Relaxed point defects in Y2Si2O7 (P21/c)

Each is one defect in a periodic cell, named by the atoms that it adds and removes. Nearby atoms may have rearranged, and its site needn't be the most stable one. Unless it was free, the lattice is the bulk crystal's, which may come from another functional.

One interstitial Cl atom (ClO56Si16Y16, atomic moments summing to 0.9 μB), loosely relaxed in r2SCAN:
89
Lattice="-8.8136 0 -5.5542 0 -10.8518 0 -1.1763 0 11.1256" pbc="T T T"
O -7.523 -4.9 -4.717
O -8.359 -8.622 -4.178
O -5.686 -10.256 -3.53
Si -8.376 -4.154 -3.535
Y -6.223 -1.566 -3.288
O -6.122 -7.21 -2.951
O -7.381 -3.371 -2.528
Y -7.258 -9.117 -2.267
O -4.848 -4.932 -2.052
O -7.719 -0.417 -1.975
Si -5.257 -6.533 -1.758
O -8.659 -7.581 -1.43
O -3.971 -7.447 -1.4
O -5.124 -2.137 -1.416
O -1.263 -5.96 -0.782
Si -3.964 -1.168 -0.834
Si -8.575 -1.141 -0.797
Y -6.399 -3.843 -0.529
Y -1.726 -3.769 -0.524
O -6.127 -6.129 -0.447
O -6.487 -8.854 -0.199
O -1.73 -8.823 -0.22
O -4.673 -10.774 -0.054
O -9.393 -0.061 0.095
O -7.617 -1.991 0.194
O -2.95 -1.938 0.175
Y -2.912 -7.012 0.531
Y -7.8 -7.047 0.597
O -8.162 -4.796 0.683
O -3.337 -4.829 0.686
Si -5.448 -9.603 0.792
Si -0.704 -9.593 0.777
O -9.036 -8.714 1.444
O -4.276 -8.635 1.377
O -5.366 -3.232 1.38
O -0.679 -3.179 1.352
Si -4.209 -4.229 1.935
O -6.269 -10.313 2.021
O -1.565 -10.25 2.011
Si -8.956 -4.214 1.987
Y -6.745 -1.645 2.248
Y -2.094 -1.573 2.185
O -6.742 -7.489 2.503
O -2.036 -7.317 2.589
O -4.972 -5.538 2.57
O -9.629 -5.502 2.733
O -3.174 -3.468 2.941
O -0.409 -5.217 2.967
O -7.952 -3.452 3.007
Y -7.903 -9.246 3.306
Y -3.213 -9.19 3.266
Si -5.751 -6.663 3.484
O -8.365 -0.568 3.513
O -3.705 -0.528 3.461
Si -1.025 -6.598 3.629
O -0.888 -2.056 4.021
O -9.264 -7.648 4.203
O -4.609 -7.615 4.161
O -5.689 -2.167 4.164
O -6.726 -5.983 4.625
Si -9.246 -1.198 4.739
Si -4.485 -1.228 4.727
Y -1.918 -3.744 4.876
O -1.79 -6.034 4.964
Y -7.058 -3.775 5.06
Cl -4.35 -4.641 5.154
O -6.976 -8.898 5.329
O -2.324 -8.943 5.315
O -9.966 -10.813 5.536
O -5.22 -0.055 5.609
O -3.383 -1.975 5.655
O -8.255 -1.968 5.776
Y -8.142 -7.056 6.05
Y -3.484 -7.133 6.072
Si -5.978 -9.668 6.351
Si -1.359 -9.691 6.387
O -4.839 -8.691 6.958
O -1.334 -3.264 6.968
O -6.052 -3.212 7.033
O -4.653 -5.551 7.164
O -2.242 -10.317 7.608
Y -2.716 -1.645 7.768
Si -5.126 -4.176 7.934
O -2.583 -7.461 8.124
O -3.866 -3.428 8.595
Y -3.828 -9.193 8.883
O -4.293 -0.533 9.046
Si -1.592 -6.673 9.136
O -1.592 -2.157 9.684

One interstitial Cl atom (ClO56Si16Y16, charge +2, atomic moments summing to 0.9 μB), loosely relaxed in r2SCAN:
89
Lattice="-8.8136 0 -5.5542 0 -10.8518 0 -1.1763 0 11.1256" pbc="T T T"
O -7.574 -4.89 -4.739
O -8.386 -8.641 -4.148
O -5.681 -10.282 -3.558
Si -8.392 -4.187 -3.524
Y -6.243 -1.567 -3.28
O -6.127 -7.275 -2.989
O -7.404 -3.415 -2.496
O -4.657 -5.109 -2.358
Y -7.244 -9.151 -2.275
O -7.71 -0.44 -1.967
Si -5.219 -6.581 -1.846
O -8.634 -7.645 -1.412
O -3.991 -7.525 -1.392
O -5.085 -2.184 -1.439
O -1.299 -5.948 -0.771
Si -3.957 -1.188 -0.816
Si -8.578 -1.131 -0.788
O -6.073 -6.055 -0.557
Y -6.327 -3.819 -0.536
Y -1.755 -3.779 -0.485
O -6.473 -8.841 -0.198
O -1.756 -8.828 -0.198
O -4.722 -10.821 -0.045
O -7.644 -2.059 0.162
O -2.97 -1.962 0.217
O -9.32 -0.049 0.159
Y -2.935 -7.03 0.521
Y -7.713 -7.078 0.583
O -8.278 -4.802 0.594
Si -5.46 -9.622 0.795
Si -0.732 -9.603 0.797
O -3.342 -4.825 0.798
O -9.05 -8.653 1.445
O -4.295 -8.651 1.384
O -5.363 -3.221 1.423
O -0.756 -3.234 1.448
O -6.305 -10.302 2.025
O -1.591 -10.296 2.017
Si -4.257 -4.25 2.015
Si -8.989 -4.233 1.987
Y -6.807 -1.623 2.208
Y -2.129 -1.583 2.229
O -2.012 -7.399 2.543
O -6.784 -7.442 2.591
O -9.638 -5.506 2.749
O -5.031 -5.508 2.682
O -0.375 -5.288 3.012
O -7.947 -3.484 2.957
O -3.276 -3.56 3.175
Y -7.951 -9.238 3.321
Y -3.242 -9.208 3.256
O -3.74 -0.564 3.444
O -8.4 -0.585 3.517
Si -5.765 -6.665 3.58
Si -1.014 -6.72 3.602
O -0.947 -2.002 4.068
O -9.304 -7.642 4.217
O -4.587 -7.607 4.197
O -5.794 -2.14 4.152
Si -4.632 -1.157 4.668
O -6.608 -5.94 4.791
Y -1.354 -3.975 4.84
Si -9.264 -1.188 4.769
O -1.814 -6.156 4.917
Y -7.16 -3.771 5.045
Cl -4.031 -4.272 5.083
O -2.321 -8.986 5.302
O -7.018 -8.834 5.338
O -5.266 -10.762 5.48
O -8.293 -1.966 5.815
O -3.617 -1.869 5.764
Y -3.443 -7.203 6.085
Y -8.208 -7.056 6.066
Si -6.016 -9.6 6.35
Si -1.333 -9.677 6.392
O -4.297 -5.082 6.637
O -1.359 -3.28 6.943
O -4.86 -8.662 6.982
O -6.052 -3.169 6.956
O -2.229 -10.306 7.606
Si -5.049 -4.086 7.803
Y -2.627 -1.627 7.86
O -2.639 -7.424 8.142
O -3.856 -3.378 8.597
Y -3.829 -9.21 8.908
O -4.261 -0.547 9.087
Si -1.624 -6.663 9.152
O -1.585 -2.197 9.74
O -1.174 -10.794 11.077

One interstitial Cu atom (CuO56Si16Y16, charge +1), loosely relaxed in r2SCAN:
89
Lattice="-8.8136 0 -5.5542 0 -10.8518 0 -1.1763 0 11.1256" pbc="T T T"
O -8.418 -8.65 -4.161
O -5.775 -10.329 -3.555
Si -8.381 -4.21 -3.542
Y -6.19 -1.653 -3.287
O -6.15 -7.437 -3.002
O -7.367 -3.445 -2.534
Y -7.355 -9.25 -2.278
Si -5.085 -6.661 -2.055
O -7.794 -0.567 -2.021
O -8.656 -7.598 -1.371
O -3.969 -7.631 -1.386
O -5.1 -2.189 -1.392
O -5.895 -5.899 -0.846
Si -8.663 -1.177 -0.778
Si -3.941 -1.227 -0.788
O -1.31 -5.977 -0.702
Y -1.765 -3.784 -0.503
Y -6.476 -3.735 -0.5
O -6.392 -8.925 -0.268
O -1.751 -8.868 -0.222
O -9.379 -10.76 -0.023
O -0.002 -0.003 0.002
O -4.66 -0.041 0.064
O -2.93 -1.996 0.219
O -7.677 -1.946 0.262
Y -7.364 -7.056 0.432
Y -2.94 -7.057 0.537
Si -5.425 -9.669 0.805
Si -0.748 -9.641 0.796
O -8.073 -4.901 0.775
O -3.392 -4.868 0.752
O -9.047 -8.53 1.344
O -4.307 -8.653 1.406
O -5.392 -3.211 1.39
O -0.7 -3.224 1.394
O -6.331 -10.278 2.025
O -1.601 -10.289 2.037
Si -8.921 -4.203 2.001
Si -4.251 -4.207 1.979
Y -6.746 -1.625 2.297
Y -2.071 -1.63 2.27
O -6.787 -7.392 2.553
O -2.041 -7.394 2.591
O -5.022 -5.437 2.736
O -9.694 -5.43 2.804
O -0.355 -5.36 2.873
O -7.925 -3.456 3.028
O -3.244 -3.462 3.012
Y -7.961 -9.213 3.277
Y -3.226 -9.225 3.306
O -8.383 -0.552 3.546
O -3.713 -0.561 3.526
Si -5.763 -6.635 3.55
Si -1.025 -6.65 3.606
O -4.623 -7.637 4.128
O -9.315 -7.628 4.192
O -5.69 -2.22 4.193
O -1.011 -2.142 4.184
O -6.554 -6.001 4.842
Si -9.243 -1.216 4.776
Si -4.541 -1.23 4.774
O -1.89 -6.039 4.892
Y -2.328 -3.776 5.029
Y -7.065 -3.801 5.077
O -7.051 -8.9 5.314
O -2.44 -8.844 5.38
O -5.294 -0.026 5.577
O -8.244 -1.992 5.793
O -3.516 -1.974 5.791
Y -8.217 -7.078 6.09
Y -3.847 -7.035 6.087
O -3.969 -4.803 6.219
Si -1.369 -9.596 6.338
Si -6.078 -9.686 6.353
O -8.706 -4.905 6.364
Cu -1.182 -6.724 6.596
O -1.267 -3.246 6.949
O -4.95 -8.706 7.002
O -6.004 -3.259 6.976
Si -4.809 -4.219 7.498
O -2.138 -10.275 7.616
Y -2.643 -1.642 7.832
O -2.647 -7.336 8.104
O -5.457 -5.591 8.129
O -3.828 -3.484 8.557
Y -3.795 -9.234 8.872
O -4.271 -0.556 9.101
Si -1.651 -6.629 9.201
O -1.577 -2.195 9.722

One interstitial Cu atom (CuO56Si16Y16, charge +3), loosely relaxed in r2SCAN:
89
Lattice="-8.8136 0 -5.5542 0 -10.8518 0 -1.1763 0 11.1256" pbc="T T T"
O -7.584 -4.957 -4.739
O -8.449 -8.733 -4.123
Si -8.341 -4.214 -3.5
Y -6.058 -1.579 -3.374
O -5.633 -10.149 -3.181
O -6.236 -7.437 -2.969
O -7.284 -3.413 -2.58
O -7.874 -0.707 -2.375
Y -7.453 -9.271 -2.175
Si -5.191 -6.629 -2.04
O -4.032 -7.573 -1.398
O -5.074 -2.111 -1.419
O -8.764 -7.612 -1.269
Si -8.572 -1.144 -0.978
O -5.957 -5.89 -0.806
Si -3.889 -1.182 -0.828
Y -6.426 -3.727 -0.551
Y -1.798 -3.861 -0.452
O -8.823 -10.443 -0.409
O -1.775 -8.874 -0.214
O -6.448 -8.832 -0.214
O -4.531 -10.681 -0.149
O -7.668 -1.906 0.119
O -0.166 -0.144 0.131
O -2.938 -1.966 0.226
Y -7.503 -6.974 0.531
Y -2.91 -6.986 0.467
Si -5.406 -9.613 0.734
O -8.072 -4.831 0.678
Si -0.817 -9.662 0.832
O -3.418 -4.835 0.845
O -4.323 -8.547 1.332
O -0.686 -3.261 1.422
O -5.436 -3.155 1.392
O -8.921 -8.583 1.484
Si -8.98 -4.317 1.935
O -6.189 -10.36 1.985
Si -4.279 -4.097 2.041
O -1.747 -10.249 2.069
Y -6.927 -1.676 2.216
Y -1.885 -1.616 2.156
O -2.01 -7.303 2.536
O -6.663 -7.344 2.592
O -5.02 -5.245 2.949
O -0.329 -5.274 3.027
O -8.041 -3.518 2.995
O -3.254 -3.251 3.001
Y -3.304 -9.009 3.145
Y -7.783 -9.179 3.361
Si -1.05 -6.601 3.649
Si -5.721 -6.545 3.649
O -8.505 -0.499 3.583
O -5.792 -2.271 4.095
O -4.013 -0.173 4.063
O -9.264 -7.7 4.193
O -4.549 -7.52 4.234
O -1.177 -1.884 4.297
Si -9.289 -1.231 4.842
O -1.976 -6.051 4.885
O -6.63 -6.02 4.902
Si -4.934 -1.271 4.95
Y -2.305 -3.845 4.955
Y -7.201 -3.879 5.052
O -2.267 -9.132 5.272
O -7.028 -8.952 5.456
Cu -2.909 -0.035 5.537
O -8.245 -2.007 5.792
O -3.603 -1.762 5.842
O -5.827 -0.395 5.972
Y -8.272 -7.124 6.13
Si -0.931 -9.597 6.167
Y -3.568 -7.016 6.184
O -3.904 -4.812 6.262
Si -6.111 -9.703 6.548
O -4.713 -8.938 6.849
O -5.924 -3.235 6.842
O -1.339 -3.34 6.909
O -1.825 -10.734 7.024
Si -4.834 -4.25 7.489
Y -2.58 -1.844 7.99
O -2.644 -7.609 8.148
O -5.571 -5.562 8.12
O -0.867 -5.624 8.176
O -3.875 -3.548 8.604
Y -4.036 -9.228 8.998
Si -1.612 -6.762 9.098
O -4.135 -0.603 9.058
O -1.561 -2.303 9.808
O -2.463 -6.01 10.292

One interstitial Cu atom (CuO56Si16Y16, charge -1), loosely relaxed in r2SCAN:
89
Lattice="-8.8136 0 -5.5542 0 -10.8518 0 -1.1763 0 11.1256" pbc="T T T"
O -8.797 -0.038 -5.498
O -8.467 -8.604 -4.177
Si -8.352 -4.282 -3.603
O -5.928 -10.11 -3.432
Y -6.38 -1.49 -3.257
O -6.192 -7.293 -2.958
O -4.413 -5.334 -2.651
O -7.397 -3.474 -2.565
Y -7.413 -9.15 -2.249
Si -5.16 -6.605 -1.926
O -7.968 -0.476 -1.913
O -4.004 -7.592 -1.364
O -5.154 -2.158 -1.43
O -8.733 -7.558 -1.315
Si -3.938 -1.249 -0.856
O -1.267 -6.03 -0.752
O -6.004 -5.985 -0.669
Si -8.749 -1.265 -0.717
Y -6.474 -3.807 -0.554
Y -1.772 -3.845 -0.566
O -1.764 -8.927 -0.258
O -4.595 -10.767 -0.168
O -6.436 -8.858 -0.238
O -7.676 -2.04 0.22
O -2.972 -2.033 0.186
Y -2.89 -7.118 0.543
Y -7.621 -7.085 0.558
Si -5.413 -9.664 0.728
O -3.399 -4.913 0.69
Si -0.757 -9.642 0.794
O -8.057 -4.901 0.764
O -0.668 -3.306 1.302
O -5.383 -3.236 1.336
O -8.933 -8.746 1.411
O -4.295 -8.698 1.401
O -6.281 -10.402 1.904
Si -4.238 -4.233 1.923
O -1.596 -10.301 2.03
Si -8.944 -4.275 1.982
Y -6.773 -1.695 2.248
Y -1.974 -1.668 2.186
O -6.705 -7.445 2.576
O -2.087 -7.444 2.609
O -0.343 -5.457 2.743
O -5.036 -5.41 2.72
O -3.205 -3.519 2.941
O -7.962 -3.503 3.029
Y -7.807 -9.28 3.328
O -3.595 -0.747 3.277
Y -3.334 -9.321 3.357
O -8.42 -0.599 3.515
Si -5.714 -6.624 3.567
Si -1.089 -6.636 3.596
O -9.244 -7.678 4.158
O -4.537 -7.543 4.169
O -1.028 -2.258 4.165
O -5.699 -2.127 4.15
Si -4.528 -1.06 4.595
O -4.983 -10.316 4.784
O -6.579 -5.975 4.795
O -1.94 -5.952 4.821
Si -9.247 -1.231 4.783
Y -2.453 -3.794 5.019
Y -7.036 -3.787 5.089
O -7.071 -9.045 5.381
O -2.284 -8.911 5.364
O -3.527 -1.817 5.721
O -8.262 -2.02 5.795
O -0.744 -0.217 5.803
Y -8.12 -7.173 6.068
Y -3.547 -7.13 6.097
O -8.623 -4.939 6.328
O -4.05 -4.899 6.324
Si -5.97 -9.916 6.351
Si -1.342 -9.669 6.443
O -4.917 -8.728 6.945
O -1.277 -3.305 6.909
Cu -5.158 -1.169 6.923
O -5.961 -3.182 6.992
Si -4.831 -4.201 7.582
O -2.205 -10.234 7.71
Y -2.44 -1.598 7.794
O -2.65 -7.46 8.139
O -0.881 -5.504 8.304
O -3.754 -3.423 8.509
Y -3.934 -9.275 8.847
O -4.191 -0.684 9.036
Si -1.607 -6.717 9.139
O -1.577 -2.213 9.737

One interstitial Cu atom (CuO56Si16Y16, charge -3), loosely relaxed in r2SCAN:
89
Lattice="-8.8136 0 -5.5542 0 -10.8518 0 -1.1763 0 11.1256" pbc="T T T"
O -8.421 -8.624 -4.165
Si -8.368 -4.206 -3.625
Y -6.128 -1.543 -3.373
O -5.876 -10.12 -3.331
O -6.155 -7.31 -2.994
O -4.315 -5.389 -2.657
O -7.373 -3.434 -2.597
Y -7.447 -9.167 -2.196
Si -5.116 -6.63 -1.952
O -7.841 -0.503 -1.927
O -3.969 -7.654 -1.413
O -8.666 -7.47 -1.401
O -5.096 -2.163 -1.446
O -1.329 -5.946 -0.788
Si -3.963 -1.183 -0.814
O -5.958 -5.972 -0.704
Si -8.671 -1.188 -0.689
Y -6.477 -3.764 -0.565
Y -1.762 -3.75 -0.592
O -1.72 -8.923 -0.232
O -6.448 -8.827 -0.233
O -4.758 -0.034 0.034
O -2.954 -1.973 0.186
O -7.621 -2.008 0.253
O -9.373 -0.056 0.256
Y -2.906 -7.107 0.496
Y -7.652 -7.046 0.545
O -3.363 -4.912 0.684
O -8.109 -4.847 0.726
Si -0.706 -9.667 0.794
Si -5.483 -9.627 0.793
O -9.057 -8.533 1.313
O -5.346 -3.278 1.326
O -0.714 -3.239 1.318
O -4.305 -8.679 1.383
Si -4.223 -4.285 1.925
O -6.388 -10.255 1.993
O -1.56 -10.342 2.019
Si -8.92 -4.142 1.965
Y -2.102 -1.678 2.268
Y -6.551 -1.61 2.321
O -2.053 -7.412 2.535
O -6.81 -7.441 2.579
O -5.03 -5.496 2.667
O -0.363 -5.375 2.733
O -9.687 -5.332 2.799
O -3.205 -3.58 2.966
O -7.87 -3.433 2.97
Y -8.164 -9.327 3.237
O -3.853 -0.765 3.231
Y -3.286 -9.357 3.317
Si -5.761 -6.678 3.54
Si -1.076 -6.602 3.547
O -8.15 -0.683 3.671
O -4.587 -7.618 4.13
O -9.297 -7.542 4.183
O -5.669 -2.185 4.224
O -1.021 -2.133 4.205
O -6.564 -5.976 4.787
O -1.935 -5.931 4.769
Si -9.195 -1.252 4.776
Si -4.562 -1.022 4.873
Y -7.014 -3.757 5.045
O -2.146 -8.725 5.136
Y -2.405 -3.75 5.057
O -7.103 -9.006 5.32
O -9.866 -0.004 5.611
O -8.347 -2.13 5.849
O -3.606 -2.098 5.768
Cu -3.582 -10.103 6.009
Y -3.469 -7.101 5.984
Y -8.148 -7.098 6.058
O -5.928 -0.548 6.094
O -8.689 -4.921 6.298
O -3.988 -4.926 6.334
Si -6.189 -9.789 6.425
Si -1.448 -9.671 6.562
O -4.979 -8.748 6.903
O -1.262 -3.17 6.928
O -6.034 -3.324 6.982
Si -4.812 -4.209 7.556
Y -2.608 -1.463 7.718
O -2.622 -7.307 8.074
O -1.455 -10.194 8.265
O -3.792 -3.366 8.498
Y -3.657 -9.219 8.766
Si -1.616 -6.568 9.117
O -4.267 -0.494 9.115
O -1.576 -2.133 9.671

One interstitial Cu atom (CuO56Si16Y16, charge -2, atomic moments summing to 0.6 μB), loosely relaxed in r2SCAN:
89
Lattice="-8.8136 0 -5.5542 0 -10.8518 0 -1.1763 0 11.1256" pbc="T T T"
O -8.804 -0.041 -5.503
O -8.447 -8.621 -4.184
Si -8.322 -4.274 -3.592
O -5.846 -10.074 -3.373
Y -6.232 -1.477 -3.288
O -6.219 -7.3 -2.952
O -4.429 -5.373 -2.689
O -7.342 -3.466 -2.581
Y -7.409 -9.172 -2.25
O -7.918 -0.507 -1.976
Si -5.174 -6.621 -1.933
O -2.839 -0.55 -1.679
O -4.023 -7.618 -1.377
O -5.07 -2.169 -1.414
O -8.733 -7.571 -1.323
O -1.288 -6.022 -0.76
Si -8.711 -1.246 -0.76
O -6.003 -5.984 -0.672
Si -3.916 -1.257 -0.709
Y -6.449 -3.789 -0.565
Y -1.779 -3.844 -0.536
O -1.755 -8.898 -0.26
O -6.457 -8.872 -0.219
O -4.734 -0.048 0.029
O -7.656 -2.022 0.195
O -3.019 -2.14 0.323
Y -2.908 -7.128 0.525
Y -7.638 -7.071 0.555
O -8.084 -4.879 0.741
O -3.421 -4.936 0.699
Si -5.471 -9.67 0.792
Si -0.756 -9.638 0.78
O -0.655 -3.318 1.325
O -5.407 -3.245 1.349
O -8.957 -8.709 1.413
O -4.32 -8.701 1.407
Si -4.244 -4.226 1.927
O -6.367 -10.341 1.984
O -1.588 -10.29 2.026
Si -8.97 -4.254 1.967
Y -6.802 -1.67 2.228
Y -1.937 -1.668 2.199
O -6.73 -7.434 2.58
O -2.073 -7.422 2.582
O -5.051 -5.4 2.728
O -0.306 -5.439 2.786
O -3.2 -3.528 2.945
O -7.974 -3.49 3.005
O -3.641 -0.733 3.149
Y -7.872 -9.277 3.346
Y -3.323 -9.315 3.345
O -8.429 -0.605 3.534
Si -5.724 -6.622 3.563
Si -1.079 -6.633 3.592
O -5.72 -2.118 4.098
O -9.262 -7.657 4.173
O -4.539 -7.538 4.151
O -0.995 -2.254 4.159
Si -4.523 -1.061 4.496
O -4.927 -10.311 4.749
O -6.577 -5.976 4.802
O -1.938 -5.961 4.815
Si -9.269 -1.253 4.785
Y -2.43 -3.784 5.022
Y -7.059 -3.777 5.064
O -2.282 -8.892 5.339
O -7.071 -9.049 5.374
O -3.499 -1.835 5.563
O -0.675 -0.133 5.701
O -8.283 -2.043 5.797
Y -8.11 -7.177 6.072
Y -3.544 -7.132 6.082
Si -5.961 -9.938 6.331
O -8.624 -4.953 6.328
O -4.02 -4.906 6.331
Si -1.334 -9.656 6.408
Cu -5.089 -1.168 6.822
O -4.91 -8.72 6.899
O -1.312 -3.286 6.918
O -5.964 -3.233 6.942
Si -4.837 -4.222 7.575
O -2.192 -10.245 7.663
Y -2.609 -1.588 7.826
O -2.654 -7.451 8.132
O -0.879 -5.5 8.295
O -3.79 -3.48 8.558
Y -3.936 -9.299 8.801
Si -1.621 -6.703 9.135
O -1.602 -2.238 9.759

One interstitial Cu atom (CuO56Si16Y16, atomic moments summing to 0.7 μB), loosely relaxed in r2SCAN:
89
Lattice="-8.8136 0 -5.5542 0 -10.8518 0 -1.1763 0 11.1256" pbc="T T T"
O -8.461 -8.628 -4.186
O -5.876 -10.246 -3.69
Si -8.374 -4.262 -3.586
Y -6.338 -1.617 -3.26
O -6.154 -7.356 -3.03
O -4.337 -5.418 -2.708
O -7.4 -3.511 -2.526
Y -7.353 -9.177 -2.315
Si -5.141 -6.643 -1.983
O -7.884 -0.492 -1.94
O -8.721 -7.628 -1.389
O -4.014 -7.646 -1.382
O -5.116 -2.201 -1.402
O -1.292 -6.02 -0.753
Si -3.935 -1.259 -0.814
O -6.003 -6.003 -0.747
Si -8.699 -1.248 -0.736
Y -6.452 -3.826 -0.516
Y -1.774 -3.832 -0.535
O -6.446 -8.891 -0.272
O -1.776 -8.922 -0.25
O -4.626 -10.797 -0.136
O -0.007 -0.046 0.061
O -7.648 -2.025 0.226
O -2.962 -2.023 0.229
Y -7.616 -7.094 0.495
Y -2.931 -7.101 0.521
Si -5.434 -9.666 0.732
O -3.405 -4.897 0.716
Si -0.775 -9.65 0.797
O -8.041 -4.919 0.769
O -8.97 -8.7 1.367
O -4.314 -8.691 1.39
O -0.688 -3.267 1.357
O -5.39 -3.238 1.382
O -6.296 -10.368 1.938
O -1.623 -10.295 2.037
Si -8.921 -4.276 1.983
Si -4.241 -4.233 1.961
Y -2.016 -1.654 2.235
Y -6.77 -1.68 2.265
O -6.731 -7.431 2.539
O -2.104 -7.456 2.585
O -0.334 -5.498 2.694
O -5.001 -5.441 2.748
O -7.949 -3.489 3.021
O -3.224 -3.49 2.98
Y -3.324 -9.282 3.325
Y -7.894 -9.234 3.276
O -3.636 -0.666 3.409
O -8.439 -0.578 3.523
Si -1.073 -6.671 3.559
Si -5.748 -6.64 3.563
O -9.299 -7.664 4.136
O -4.593 -7.595 4.183
O -5.696 -2.169 4.183
O -1.005 -2.228 4.167
Si -4.549 -1.133 4.686
O -6.619 -5.971 4.776
O -1.897 -5.975 4.799
Si -9.238 -1.226 4.804
O -5.213 -10.497 5.048
Y -2.404 -3.8 5.023
Y -7.031 -3.796 5.078
O -2.333 -8.925 5.34
O -7.075 -8.809 5.297
O -8.22 -1.994 5.792
O -3.539 -1.833 5.798
O -0.697 -0.174 5.754
Y -8.251 -7.064 6.043
Y -3.523 -7.085 6.068
Si -6.045 -9.648 6.256
O -8.662 -4.871 6.308
O -4.006 -4.876 6.289
Si -1.349 -9.662 6.397
O -4.919 -8.68 6.942
O -1.236 -3.295 6.891
O -5.988 -3.261 7.005
Cu -4.972 -1.164 7.248
Si -4.802 -4.222 7.568
O -2.188 -10.245 7.675
Y -2.347 -1.624 7.827
O -2.67 -7.431 8.111
O -0.9 -5.467 8.314
O -3.737 -3.436 8.51
Y -3.87 -9.254 8.845
Si -1.642 -6.682 9.119
O -4.16 -0.67 9.093
O -1.55 -2.239 9.771

One interstitial Cu atom (CuO56Si16Y16, charge +2, atomic moments summing to 1 μB), loosely relaxed in r2SCAN:
89
Lattice="-8.8136 0 -5.5542 0 -10.8518 0 -1.1763 0 11.1256" pbc="T T T"
O -7.573 -4.909 -4.768
O -8.445 -8.626 -4.116
O -5.818 -10.282 -3.508
Si -8.388 -4.179 -3.543
Y -6.193 -1.621 -3.3
O -6.205 -7.41 -2.964
O -7.361 -3.422 -2.547
Y -7.381 -9.24 -2.242
Si -5.058 -6.674 -2.082
O -7.793 -0.553 -2.009
O -3.937 -7.647 -1.428
O -5.109 -2.165 -1.404
O -8.758 -7.464 -1.123
O -1.385 -6.024 -0.848
O -5.789 -5.863 -0.85
Si -8.656 -1.224 -0.798
Si -3.946 -1.222 -0.78
Y -1.74 -3.811 -0.502
Y -6.466 -3.708 -0.523
O -6.383 -8.909 -0.262
O -1.747 -8.885 -0.223
O -4.666 -0.062 0.115
O -2.926 -2.013 0.198
O -7.671 -1.972 0.251
Y -2.915 -7.067 0.508
Y -7.155 -6.981 0.504
Si -5.422 -9.667 0.817
Si -0.745 -9.643 0.809
O -8.073 -4.936 0.761
O -3.347 -4.886 0.77
O -9.035 -8.645 1.353
O -4.315 -8.626 1.406
O -5.366 -3.215 1.359
O -0.714 -3.21 1.394
O -6.336 -10.253 2.039
O -1.607 -10.293 2.043
Si -8.892 -4.189 1.987
Si -4.243 -4.219 1.965
Y -6.707 -1.616 2.286
Y -2.108 -1.634 2.256
O -6.806 -7.395 2.614
O -2.01 -7.383 2.601
O -5.062 -5.456 2.676
O -9.604 -5.342 2.9
O -0.359 -5.317 2.911
O -3.263 -3.473 3.02
O -7.87 -3.421 2.977
Y -7.95 -9.244 3.327
Y -3.222 -9.211 3.315
O -8.369 -0.565 3.549
Si -5.75 -6.629 3.57
Si -1.073 -6.57 3.62
O -3.74 -0.529 3.557
O -4.594 -7.618 4.135
O -0.997 -2.175 4.139
O -9.332 -7.631 4.159
O -5.691 -2.214 4.207
Si -9.239 -1.213 4.778
Si -4.563 -1.211 4.804
O -6.486 -5.996 4.898
O -1.992 -6.017 4.915
Y -2.344 -3.728 5.035
Y -7.087 -3.781 5.059
O -7.049 -8.877 5.346
O -2.414 -8.877 5.422
O -0.599 -10.849 5.534
O -9.956 -10.828 5.576
O -5.345 -0.05 5.648
O -8.251 -1.998 5.798
O -3.513 -1.94 5.806
Y -8.25 -7.078 6.088
Y -4.047 -6.928 6.133
Cu -1.177 -7.184 6.193
O -3.987 -4.722 6.201
Si -6.1 -9.675 6.398
Si -1.385 -9.725 6.361
O -1.26 -3.249 6.942
O -4.96 -8.703 7.038
O -6.053 -3.274 6.996
Si -4.834 -4.203 7.494
O -2.145 -10.339 7.653
O -2.474 -7.252 7.849
Y -2.662 -1.684 7.863
O -5.415 -5.669 8.024
O -3.873 -3.496 8.585
Y -3.75 -9.252 8.862
Si -1.599 -6.587 9.099
O -4.288 -0.526 9.113
O -1.576 -2.193 9.734
